Relaxed structures: CuAl2 with Au on 3 of 8 Cu sites and Bi on 6 of 16 Al sites

The cell and atoms relaxed within their starting symmetry. The learned potential PET-MAD chose the sites of any additives.

The crystal (Al10Au3Bi6Cu5), relaxed in r2SCAN:
24
Lattice="8.8887 0.2891 0.15 -3.1969 7.5815 -0.624 -3.4823 -3.9659 7.2591" pbc="T T T"
Al 0.523 6.604 -0.465
Cu 1.816 4.552 0.347
Al 2.312 2.016 0.456
Au 4.894 7.274 0.583
Bi -0.65 3.485 1.224
Bi 4.326 3.979 1.725
Al 2.77 6.42 1.796
Al 1.677 -0.262 1.93
Cu 0.387 5.966 1.994
Al 4.063 0.881 2.574
Cu -2.349 0.955 2.633
Au -1.894 5.554 3.314
Bi 1.492 2.447 3.462
Al -0.266 0.078 3.604
Al -1.55 3.03 4.017
Au -3.98 2.149 4.382
Al -4.121 4.826 4.413
Bi 5.04 -1.843 5.162
Al -2.364 0.272 5.215
Cu -0.021 -0.58 5.979
Al -0.164 1.99 6.128
Bi 2.623 1.04 6.23
Cu -5.363 3.553 6.154
Bi 2.031 -2.656 7.164
